Relaxed structures from a DFT study of Hf(MeCp)2Me(OMe) adsorbed on α-cristobalite SiO2(101) with 4.9 single silanols per nm²

They can include metastable forms and reference structures, such as a clean host or a free molecule. Learned potentials proposed many of the starting structures, and made any amorphous part.

A slab (C14H36HfO65Si32), relaxed in r2SCAN+rVV10 with the first 40 atoms held:
148
Lattice="12.8567 0 0 -2.0524 12.6918 0 0 0 32" pbc="T T F"
H 7.08 2.814 5
H 3.353 5.987 5
H -0.375 9.16 5
H 8.755 12.333 5
H 1.73 0.184 5.474
H 10.859 3.357 5.474
H 7.132 6.53 5.474
H 3.405 9.703 5.474
O 5.86 1.102 6.332
O 2.133 4.275 6.332
O 11.262 7.448 6.332
O 7.535 10.621 6.332
Si 6.589 2.542 6.355
Si 2.862 5.715 6.355
Si -0.866 8.888 6.355
Si 8.264 12.061 6.355
Si 2.254 0.294 6.843
O 9.267 0.518 6.773
Si 11.383 3.467 6.843
O 5.539 3.691 6.773
Si 7.656 6.64 6.843
O 1.812 6.864 6.773
Si 3.929 9.813 6.843
O 10.941 10.037 6.773
O 0 2.816 6.898
O 9.129 5.989 6.898
O 5.402 9.162 6.898
O 1.675 12.335 6.898
Si 5.232 0.017 7.345
O 2.383 1.84 7.29
Si 1.505 3.19 7.345
O 11.512 5.013 7.29
Si 10.634 6.363 7.345
O 7.785 8.186 7.29
Si 6.907 9.536 7.345
O 4.058 11.358 7.29
O 7.806 2.577 7.414
O 4.078 5.75 7.414
O 0.351 8.923 7.414
O 9.48 12.096 7.414
Si 9.107 1.719 7.849
Si 1.647 8.068 7.85
Si 10.776 11.236 7.844
O 10.408 2.676 7.864
Si 5.377 4.893 7.855
O 6.68 5.846 7.865
O 2.957 9.014 7.865
O -0.775 12.189 7.864
O 5.31 0.622 8.837
O 1.512 3.828 8.83
O 10.655 7.01 8.822
O 6.941 10.149 8.838
O 8.93 1.14 9.346
O 10.542 10.635 9.319
O 5.184 4.336 9.364
O 1.416 7.525 9.352
O 9.226 5.313 10.212
O 1.8 11.633 10.244
Si 4.65 0.347 10.278
O 0.123 2.131 10.263
Si 0.895 3.552 10.295
Si 10.008 6.732 10.27
O 5.522 8.491 10.305
Si 6.325 9.901 10.304
O 3.628 1.559 10.575
O 5.306 11.108 10.65
O -0.11 4.743 10.706
O 8.984 7.919 10.654
Si 11.105 10.814 10.823
Si 9.452 1.347 10.864
Si 5.678 4.498 10.898
Si 1.946 7.696 10.869
O -0.286 10.152 10.937
O 3.412 7.034 10.989
O 10.912 0.702 11.085
O 7.161 3.898 11.098
O 9.559 2.91 11.249
O -1.593 12.379 11.194
Si 8.708 4.278 11.349
O 2.089 9.238 11.338
O 5.789 0.339 11.432
Si 12.463 1.05 11.36
O 2.097 3.53 11.378
O 5.759 6.049 11.358
O 11.174 6.71 11.384
Si 4.926 7.433 11.377
O 7.488 9.907 11.423
Si 1.212 10.6 11.354
Si 3.404 2.646 11.748
O 8.403 0.586 11.834
Si -0.343 5.916 11.803
O 0.933 6.905 11.846
Si 8.824 9.06 11.801
O 10.084 10.071 11.824
Si 5.106 12.248 11.783
O 4.665 3.666 11.855
O 8.868 4.963 12.817
O 1.302 11.254 12.831
O -0.213 1.635 12.862
O 5.056 8.025 12.889
H 1.16 12.202 12.941
H 4.822 8.949 13.036
O 3.118 1.816 13.104
H 0.693 1.691 13.188
H 9.76 5.055 13.175
O 4.959 11.541 13.245
O -0.654 5.321 13.279
O 8.709 8.419 13.279
H 8.275 7.566 13.373
H 2.267 4.383 13.547
H 6.217 2.579 13.635
H 5.927 5.454 13.816
H 5.73 11.611 13.812
H 0.081 5.241 13.899
H 3.41 2.132 14.017
H 7.896 2.909 14.04
H 3.488 6.684 14.167
C 6.906 2.735 14.467
C 2.269 4.851 14.521
C 6.068 5.169 14.849
C 2.91 6.071 14.843
H 4.713 0.567 15.091
H 6.953 1.819 15.054
H -0.094 3.151 15.161
C 6.515 3.903 15.312
H 1.378 2.233 15.473
O 3.891 2.429 15.454
C 1.61 4.357 15.683
C 0.8 3.105 15.788
C 4.395 1.193 15.93
H 5.609 7.063 15.926
C 5.917 6.03 15.97
Hf 4.13 4.303 16.128
C 2.67 6.332 16.209
H 3.609 0.668 16.482
H 5.246 1.338 16.602
C 6.565 3.973 16.72
C 1.873 5.279 16.722
H 0.481 2.938 16.817
H 3.026 7.186 16.766
C 6.201 5.285 17.129
H 6.843 3.163 17.378
H 1.52 5.188 17.738
H 6.152 5.637 18.148
C 3.836 3.721 18.279
H 2.904 3.153 18.382
H 4.653 3.083 18.631
H 3.771 4.563 18.976

A slab (C14H36HfO65Si32), relaxed in r2SCAN+rVV10 with the first 40 atoms held:
148
Lattice="12.8567 0 0 -2.0524 12.6918 0 0 0 32" pbc="T T F"
H 7.08 2.814 5
H 3.353 5.987 5
H -0.375 9.16 5
H 8.755 12.333 5
H 1.73 0.184 5.474
H 10.859 3.357 5.474
H 7.132 6.53 5.474
H 3.405 9.703 5.474
O 5.86 1.102 6.332
O 2.133 4.275 6.332
O 11.262 7.448 6.332
O 7.535 10.621 6.332
Si 6.589 2.542 6.355
Si 2.862 5.715 6.355
Si -0.866 8.888 6.355
Si 8.264 12.061 6.355
Si 2.254 0.294 6.843
O 9.267 0.518 6.773
Si 11.383 3.467 6.843
O 5.539 3.691 6.773
Si 7.656 6.64 6.843
O 1.812 6.864 6.773
Si 3.929 9.813 6.843
O 10.941 10.037 6.773
O 0 2.816 6.898
O 9.129 5.989 6.898
O 5.402 9.162 6.898
O 1.675 12.335 6.898
Si 5.232 0.017 7.345
O 2.383 1.84 7.29
Si 1.505 3.19 7.345
O 11.512 5.013 7.29
Si 10.634 6.363 7.345
O 7.785 8.186 7.29
Si 6.907 9.536 7.345
O 4.058 11.358 7.29
O 7.806 2.577 7.414
O 4.078 5.75 7.414
O 0.351 8.923 7.414
O 9.48 12.096 7.414
Si 9.103 1.722 7.841
Si 5.379 4.892 7.849
O 10.409 2.672 7.865
O 6.679 5.85 7.862
Si 1.649 8.063 7.857
O 2.953 9.018 7.864
Si 10.78 11.24 7.858
O -0.772 12.191 7.864
O 5.251 0.638 8.833
O 1.545 3.804 8.835
O 10.692 7.009 8.817
O 6.906 10.158 8.84
O 8.868 1.15 9.328
O 5.205 4.297 9.338
O 1.44 7.497 9.356
O 10.581 10.708 9.375
O 9.201 5.339 10.187
Si 10.006 6.742 10.243
Si 4.577 0.391 10.274
O 0.091 2.139 10.261
Si 0.891 3.549 10.284
O 5.424 8.543 10.289
Si 6.247 9.936 10.297
O 1.737 11.664 10.255
O 3.566 1.603 10.606
O -0.134 4.761 10.59
O 8.986 7.954 10.553
O 5.284 11.174 10.668
Si 9.387 1.374 10.838
Si 5.678 4.531 10.869
Si 1.91 7.678 10.898
Si 11.04 10.891 10.919
O 10.837 0.696 11.018
O 7.154 3.925 11.129
O 3.38 7.057 11.117
O 9.553 2.938 11.211
O 5.792 6.104 11.207
O -0.346 10.277 11.152
Si 8.703 4.304 11.337
O 2.017 9.242 11.298
O 5.723 0.394 11.412
Si 12.354 1.138 11.391
O 2.042 3.563 11.419
O 11.143 6.732 11.392
Si 4.919 7.452 11.385
O 7.421 9.899 11.416
Si 1.206 10.632 11.392
O -1.73 12.435 11.388
Si -0.389 5.865 11.747
Si 8.751 9.037 11.727
O 8.33 0.659 11.825
Si 3.387 2.725 11.771
O 4.627 3.763 11.817
O 0.862 6.885 11.845
O 9.996 10.064 11.848
Si 5.036 12.316 11.795
O 12.458 1.93 12.79
O 8.95 5.006 12.794
O 5.082 8.043 12.886
O 1.401 11.328 12.859
H 9.861 4.962 13.12
O -0.739 5.098 13.142
O 8.486 8.255 13.135
H 3.155 1.055 13.215
O 3.265 2.012 13.218
H -0.45 4.176 13.2
H 8.706 7.314 13.161
H 5.98 8.158 13.214
H 2.291 11.292 13.232
H 8.282 12.193 13.191
O 4.758 11.693 13.265
H 12.404 1.456 13.674
H 5.514 11.444 13.81
H 10.274 2.19 13.855
C 7.896 12.126 14.199
H 8.577 2.275 14.317
H 10.406 9.628 14.346
H 7.849 9.922 14.554
C 9.571 1.976 14.659
C 7.651 10.921 14.91
H -0.433 11.307 14.869
C 9.574 0.529 15.024
H 0.913 2.548 15.079
O 12.508 0.92 15.167
H 1.725 0.998 15.313
C 10.674 10.01 15.319
H 9.832 2.601 15.515
C 0.839 1.579 15.581
C -1.11 10.891 15.602
Hf 9.547 12.066 16.066
C 7.162 11.269 16.189
C 7.09 12.681 16.256
C 10.05 9.685 16.551
H 0.837 1.744 16.662
H 9.205 9.025 16.677
H 6.905 10.581 16.981
C -1.077 11.136 16.992
H 8.806 0.564 17.105
H 0.624 12.442 17.061
C 10.711 10.398 17.572
C -0.038 11.905 17.74
H 11.028 1.403 17.912
C 11.45 0.402 18.057
H 0.578 11.221 18.33
H -0.471 12.626 18.435
H 12.426 0.527 18.535
H 10.466 10.379 18.623
H 8.755 12.583 18.782

A slab (C14H36HfO65Si32), relaxed in r2SCAN+rVV10 with the first 40 atoms held:
148
Lattice="12.8567 0 0 -2.0524 12.6918 0 0 0 32" pbc="T T F"
H 7.08 2.814 5
H 3.353 5.987 5
H -0.375 9.16 5
H 8.755 12.333 5
H 1.73 0.184 5.474
H 10.859 3.357 5.474
H 7.132 6.53 5.474
H 3.405 9.703 5.474
O 5.86 1.102 6.332
O 2.133 4.275 6.332
O 11.262 7.448 6.332
O 7.535 10.621 6.332
Si 6.589 2.542 6.355
Si 2.862 5.715 6.355
Si -0.866 8.888 6.355
Si 8.264 12.061 6.355
Si 2.254 0.294 6.843
O 9.267 0.518 6.773
Si 11.383 3.467 6.843
O 5.539 3.691 6.773
Si 7.656 6.64 6.843
O 1.812 6.864 6.773
Si 3.929 9.813 6.843
O 10.941 10.037 6.773
O 0 2.816 6.898
O 9.129 5.989 6.898
O 5.402 9.162 6.898
O 1.675 12.335 6.898
Si 5.232 0.017 7.345
O 2.383 1.84 7.29
Si 1.505 3.19 7.345
O 11.512 5.013 7.29
Si 10.634 6.363 7.345
O 7.785 8.186 7.29
Si 6.907 9.536 7.345
O 4.058 11.358 7.29
O 7.806 2.577 7.414
O 4.078 5.75 7.414
O 0.351 8.923 7.414
O 9.48 12.096 7.414
Si 5.373 4.891 7.848
Si 1.647 8.066 7.846
Si 9.106 1.723 7.858
O 10.411 2.672 7.864
O 6.679 5.843 7.867
O 2.954 9.017 7.864
Si 10.781 11.238 7.855
O -0.774 12.194 7.863
O 5.27 0.653 8.826
O 1.538 3.83 8.821
O 10.674 6.981 8.834
O 6.94 10.142 8.842
O 5.133 4.309 9.336
O 1.413 7.494 9.333
O 8.912 1.199 9.378
O 10.601 10.678 9.36
O 0.083 2.153 10.229
O 9.196 5.323 10.231
O 1.777 11.654 10.222
Si 4.602 0.383 10.264
Si 0.862 3.574 10.256
Si 10.016 6.724 10.282
O 5.469 8.508 10.291
Si 6.302 9.898 10.302
O 3.571 1.578 10.602
O -0.158 4.774 10.588
O 9.011 7.944 10.608
O 5.302 11.126 10.629
Si 9.373 1.394 10.921
Si 5.633 4.493 10.86
Si 1.93 7.68 10.853
Si 11.074 10.88 10.898
O 7.105 3.859 11.033
O 3.393 7.022 11.004
O -0.303 10.281 11.137
O 10.848 0.787 11.153
O 5.757 6.05 11.271
O 2.076 9.24 11.253
O -1.688 12.446 11.291
O 5.754 0.396 11.402
Si 12.401 1.139 11.38
O 9.464 2.945 11.381
O 2.027 3.583 11.378
Si 8.619 4.328 11.373
O 11.165 6.705 11.419
Si 4.914 7.428 11.361
O 7.458 9.885 11.43
Si 1.252 10.623 11.367
Si 3.332 2.707 11.737
O 4.614 3.693 11.838
Si -0.343 5.879 11.765
O 0.891 6.921 11.824
Si 8.801 9.041 11.785
O 10.032 10.093 11.843
Si 5.035 12.245 11.766
O 8.331 0.582 11.857
O 8.738 5.168 12.747
O -0.249 1.856 12.835
O 5.065 8.106 12.83
O 1.49 11.313 12.827
H 0.662 1.873 13.159
O 2.964 1.992 13.156
H -0.601 4.191 13.191
O -0.439 5.141 13.203
H 8.627 7.325 13.165
O 8.648 8.291 13.213
H 2.399 11.28 13.158
O 4.711 11.519 13.189
H 3.342 1.121 13.322
H 5.08 10.637 13.319
H 6.834 2.852 13.357
H 5.292 7.499 13.551
H 8.7 4.819 13.671
H 6.097 5.427 13.785
H 9.486 2.363 14.105
C 6.704 2.588 14.397
H 9.144 0.677 14.468
H 10.465 5.837 14.726
H 4.564 3.106 14.751
C 5.96 5.737 14.824
C 9.096 1.692 14.871
H 4.886 5.791 15.026
H 6.396 6.737 14.953
C 5.495 2.721 15.134
C 7.692 2.035 15.24
O 8.857 4.717 15.354
C 10.174 5.18 15.548
H 10.871 4.337 15.562
H 9.758 1.742 15.737
H 8.493 7.457 16.073
Hf 7.109 4.336 16.182
C 5.735 2.259 16.44
C 7.101 1.869 16.518
H 10.266 5.731 16.487
C 8.249 7.557 17.134
H 5.018 2.22 17.245
H 7.598 8.426 17.233
H 7.598 1.455 17.383
H 5.432 6.782 17.354
C 6.186 6.105 17.726
C 7.581 6.339 17.691
H 9.179 7.771 17.663
C 5.946 4.845 18.321
C 8.203 5.205 18.272
H 9.267 5.063 18.395
H 4.979 4.402 18.498
C 7.201 4.285 18.66
H 7.364 3.335 19.146

A slab (C14H36HfO65Si32), relaxed in r2SCAN+rVV10 with the first 40 atoms held:
148
Lattice="12.8567 0 0 -2.0524 12.6918 0 0 0 32" pbc="T T F"
H 7.08 2.814 5
H 3.353 5.987 5
H -0.375 9.16 5
H 8.755 12.333 5
H 1.73 0.184 5.474
H 10.859 3.357 5.474
H 7.132 6.53 5.474
H 3.405 9.703 5.474
O 5.86 1.102 6.332
O 2.133 4.275 6.332
O 11.262 7.448 6.332
O 7.535 10.621 6.332
Si 6.589 2.542 6.355
Si 2.862 5.715 6.355
Si -0.866 8.888 6.355
Si 8.264 12.061 6.355
Si 2.254 0.294 6.843
O 9.267 0.518 6.773
Si 11.383 3.467 6.843
O 5.539 3.691 6.773
Si 7.656 6.64 6.843
O 1.812 6.864 6.773
Si 3.929 9.813 6.843
O 10.941 10.037 6.773
O 0 2.816 6.898
O 9.129 5.989 6.898
O 5.402 9.162 6.898
O 1.675 12.335 6.898
Si 5.232 0.017 7.345
O 2.383 1.84 7.29
Si 1.505 3.19 7.345
O 11.512 5.013 7.29
Si 10.634 6.363 7.345
O 7.785 8.186 7.29
Si 6.907 9.536 7.345
O 4.058 11.358 7.29
O 7.806 2.577 7.414
O 4.078 5.75 7.414
O 0.351 8.923 7.414
O 9.48 12.096 7.414
Si 9.102 1.72 7.842
O 10.409 2.67 7.867
Si 5.38 4.891 7.851
O 6.679 5.85 7.862
Si 1.649 8.063 7.854
O 2.953 9.018 7.864
Si 10.781 11.24 7.856
O -0.773 12.193 7.864
O 5.236 0.671 8.815
O 1.556 3.815 8.831
O 10.667 7.002 8.826
O 6.91 10.164 8.835
O 8.864 1.139 9.328
O 5.219 4.299 9.345
O 1.445 7.481 9.347
O 10.595 10.694 9.368
O 9.23 5.322 10.239
Si 4.597 0.418 10.27
O 0.125 2.143 10.252
Si 0.912 3.56 10.284
Si 10.012 6.74 10.27
O 5.485 8.519 10.303
Si 6.264 9.934 10.296
O 1.792 11.674 10.261
O 3.561 1.604 10.629
O -0.119 4.764 10.601
O 8.992 7.941 10.618
O 5.252 11.139 10.649
Si 9.396 1.333 10.837
Si 5.699 4.524 10.876
Si 1.944 7.673 10.878
Si 11.08 10.885 10.905
O 10.862 0.681 10.988
O 7.17 3.906 11.142
O 3.412 7.042 11.082
O -0.302 10.28 11.127
O 9.551 2.892 11.237
O 5.82 6.091 11.228
Si 12.375 1.122 11.35
O 2.06 9.237 11.257
O -1.687 12.438 11.345
O 5.79 0.471 11.354
O 2.054 3.569 11.426
Si 8.719 4.271 11.368
O 11.171 6.742 11.398
Si 4.944 7.439 11.39
O 7.456 9.95 11.397
Si 1.252 10.627 11.382
Si -0.359 5.881 11.748
Si 8.77 9.077 11.749
O 8.373 0.578 11.835
Si 3.401 2.733 11.788
O 4.647 3.76 11.827
O 0.9 6.889 11.84
O 10.039 10.073 11.846
Si 5.028 12.283 11.775
O 12.497 1.914 12.769
O 8.97 4.924 12.845
O 5.061 8.029 12.894
O 1.454 11.287 12.857
H 9.896 4.937 13.13
H -0.337 4.241 13.25
O -0.704 5.13 13.156
H 5.942 8.226 13.229
O 8.462 8.37 13.188
H 2.365 11.313 13.18
O 4.734 11.583 13.193
H 2.934 1.172 13.308
O 3.311 2.055 13.254
H 8.731 7.451 13.291
H 8.04 11.885 13.325
H 11.973 1.556 13.501
H 7.152 1.845 13.915
H 9.453 1.752 13.889
H 4.921 12.093 14.031
C 8.384 12.453 14.178
C 10.106 1.118 14.471
H 5.805 1.649 15.048
C 6.893 1.608 14.954
H 5.116 9.999 15.1
H 7.73 9.438 15.197
H 9.702 11.02 15.249
C 9.263 12.004 15.19
O 7.352 0.314 15.31
H 7.33 2.374 15.601
C 10.759 1.495 15.666
H 11.656 3.417 15.877
H 9.898 3.433 15.993
C 7.143 9.849 16.005
C 5.759 10.135 15.959
C 11.482 0.358 16.122
Hf 6.965 12.329 16.178
C 10.791 2.864 16.256
H 3.47 11.548 16.746
H 12.084 0.322 17.019
C 5.361 10.661 17.212
H 10.872 2.834 17.342
C 7.613 10.198 17.295
H 8.71 2.014 17.638
H 8.629 10.109 17.648
C 3.98 11.082 17.59
H 3.387 10.219 17.904
C 8.81 0.974 17.966
C 6.516 10.7 18.034
H 3.993 11.794 18.415
H 7.903 0.726 18.524
H 9.644 0.944 18.675
H 6.548 11.061 19.05

A slab (C14H36HfO65Si32), relaxed in r2SCAN+rVV10 with the first 40 atoms held:
148
Lattice="12.8567 0 0 -2.0524 12.6918 0 0 0 32" pbc="T T F"
H 7.08 2.814 5
H 3.353 5.987 5
H -0.375 9.16 5
H 8.755 12.333 5
H 1.73 0.184 5.474
H 10.859 3.357 5.474
H 7.132 6.53 5.474
H 3.405 9.703 5.474
O 5.86 1.102 6.332
O 2.133 4.275 6.332
O 11.262 7.448 6.332
O 7.535 10.621 6.332
Si 6.589 2.542 6.355
Si 2.862 5.715 6.355
Si -0.866 8.888 6.355
Si 8.264 12.061 6.355
Si 2.254 0.294 6.843
O 9.267 0.518 6.773
Si 11.383 3.467 6.843
O 5.539 3.691 6.773
Si 7.656 6.64 6.843
O 1.812 6.864 6.773
Si 3.929 9.813 6.843
O 10.941 10.037 6.773
O 0 2.816 6.898
O 9.129 5.989 6.898
O 5.402 9.162 6.898
O 1.675 12.335 6.898
Si 5.232 0.017 7.345
O 2.383 1.84 7.29
Si 1.505 3.19 7.345
O 11.512 5.013 7.29
Si 10.634 6.363 7.345
O 7.785 8.186 7.29
Si 6.907 9.536 7.345
O 4.058 11.358 7.29
O 7.806 2.577 7.414
O 4.078 5.75 7.414
O 0.351 8.923 7.414
O 9.48 12.096 7.414
Si 9.108 1.722 7.845
Si 10.78 11.239 7.85
O 10.408 2.678 7.863
Si 5.377 4.891 7.853
O 6.679 5.847 7.863
Si 1.649 8.064 7.853
O 2.953 9.018 7.864
O -0.775 12.194 7.864
O 5.253 0.64 8.833
O 1.529 3.833 8.824
O 10.67 7.014 8.817
O 6.896 10.157 8.84
O 8.937 1.143 9.339
O 5.19 4.301 9.345
O 1.435 7.491 9.348
O 10.582 10.668 9.348
O 0.081 2.16 10.232
O 9.161 5.373 10.199
Si 9.977 6.77 10.246
O 1.731 11.669 10.247
Si 4.578 0.39 10.274
Si 0.859 3.583 10.264
O 5.445 8.537 10.317
Si 6.244 9.946 10.303
O 3.561 1.605 10.597
O -0.168 4.781 10.601
O 8.972 7.989 10.57
O 5.266 11.178 10.661
Si 9.404 1.398 10.866
Si 5.659 4.519 10.882
Si 1.916 7.68 10.884
Si 11.065 10.872 10.88
O 7.135 3.916 11.134
O 3.38 7.043 11.095
O -0.329 10.248 11.12
O 10.864 0.769 11.152
O 9.543 2.971 11.202
O 5.77 6.087 11.239
Si 8.678 4.326 11.344
O 2.044 9.242 11.277
O -1.675 12.435 11.271
O 5.716 0.401 11.419
Si 12.418 1.13 11.375
O 2.015 3.595 11.396
O 11.124 6.763 11.387
Si 4.911 7.448 11.4
O 7.422 9.945 11.417
Si 1.217 10.623 11.381
Si 3.339 2.73 11.743
Si -0.409 5.905 11.745
Si 8.748 9.082 11.742
O 8.325 0.669 11.811
O 4.612 3.724 11.828
O 0.859 6.9 11.833
O 10.004 10.102 11.829
Si 5.036 12.319 11.798
O -0.212 1.812 12.839
O 8.914 5.021 12.802
O 1.417 11.311 12.844
O 5.026 8.035 12.904
H 0.697 1.797 13.172
O 2.985 2.007 13.163
H 9.813 4.951 13.156
O -0.772 5.182 13.161
H 8.734 7.404 13.227
H 5.902 8.239 13.246
O 8.486 8.335 13.163
H 3.409 1.16 13.339
H -0.359 4.332 13.349
H 2.252 11.136 13.295
O 4.78 11.694 13.266
H 8.372 12.204 13.36
H 5.538 11.531 13.845
H 10.307 2.213 13.896
H 8.544 2.324 14.003
H 10.472 10.565 14.08
C 7.853 12.184 14.307
C 9.449 2.046 14.549
H 7.779 10.001 14.787
H -0.851 12.625 14.859
C 9.378 0.623 14.988
C 7.51 11.014 15.049
C 10.741 10.809 15.096
H 9.543 2.712 15.408
H 12.162 3.331 15.506
C -1.302 11.888 15.509
H 0.734 2.277 15.638
C -0.203 2.573 16.131
C 8.784 0.153 16.175
C 6.838 11.429 16.214
O 11.816 1.489 16.334
H 9.726 9.217 16.279
C 10.35 10.098 16.255
Hf 9.232 12.327 16.374
H 8.331 0.773 16.934
C -1.183 11.857 16.92
H 6.481 10.79 17.008
H 0.057 3.045 17.085
H 2.103 0.898 17.16
C 10.921 10.746 17.375
C 1.642 0.121 17.769
H 0.386 12.296 18.31
H 10.802 10.451 18.406
H 1.008 0.611 18.512
C 8.698 12.258 18.563
H 9.96 0.292 18.781
H 8.343 11.282 18.911
H 9.559 12.522 19.185

The free adsorbate (C14H20HfO), relaxed in r2SCAN+rVV10:
36
C14H20HfO
Hf -0.278 -0.24 0.157
C -1.824 -0.413 -1.8
C -2.023 0.904 -1.316
C -1.683 2.17 -2.027
C -2.587 0.793 -0.03
C -2.787 -0.583 0.263
C -2.333 -1.328 -0.839
H -1.408 -0.668 -2.765
H -1.366 2.94 -1.323
H -2.549 2.549 -2.575
H -0.876 2.017 -2.744
H -2.814 1.619 0.628
H -3.2 -0.98 1.178
H -2.342 -2.402 -0.93
C 1.87 -1.211 -0.735
C 2.061 -1.132 0.665
C 3.039 -0.262 1.388
C 1.136 -2.023 1.261
C 0.386 -2.65 0.241
C 0.839 -2.142 -1.001
H 2.412 -0.638 -1.474
H 3.543 -0.82 2.179
H 2.553 0.599 1.855
H 3.8 0.118 0.707
H 1.024 -2.19 2.321
H -0.387 -3.388 0.386
H 0.474 -2.424 -1.976
C -0.638 0.046 2.366
H 0.304 0.213 2.898
H -1.265 0.928 2.534
H -1.135 -0.798 2.857
C 1.644 2.302 -0.482
O 0.597 1.455 -0.147
H 1.925 2.92 0.378
H 1.355 2.974 -1.3
H 2.533 1.743 -0.801
